Relaxed point defects in LuScPd (I4122)

Each is one defect in a periodic cell, named by the atoms that it adds and removes. Nearby atoms may have rearranged, and its site needn't be the most stable one. Unless it was free, the lattice is the bulk crystal's, which may come from another functional.

One interstitial H atom (HLu8Pd8Sc8), relaxed in r2SCAN with the lattice free:
25
Lattice="0 0.009 -12.6286 4.4959 4.4841 18.9397 4.4959 -4.4841 -18.9398" pbc="T T T"
Lu 4.495 -4.434 -29.145
Lu 4.497 -4.48 -21.238
Sc 2.835 -2.818 -18.886
Sc 2.835 -1.631 -15.738
Lu 6.182 -1.649 -15.742
Pd 4.522 -2.883 -13.712
Lu 7.283 -1.663 -12.595
Sc 1.689 -1.633 -12.6
Sc 4.435 -2.229 -10.998
Pd 2.916 0.02 -10.553
Pd 6.084 -0.004 -10.535
Pd 4.522 -1.575 -8.283
Sc 2.262 -0.04 -7.855
Sc 6.758 0.075 -7.829
Lu 4.495 -0.015 -5.479
Pd 1.588 0.039 -5.149
Pd 7.412 0.015 -5.131
Lu 2.787 1.698 -3.089
Sc 6.185 1.668 -3.084
Lu 4.497 0.022 -0.757
Lu 1.686 1.684 0.058
Sc 4.556 2.26 1.628
Pd 4.501 1.583 4.346
H 4.526 2.255 7.942
Pd 4.501 2.927 11.538
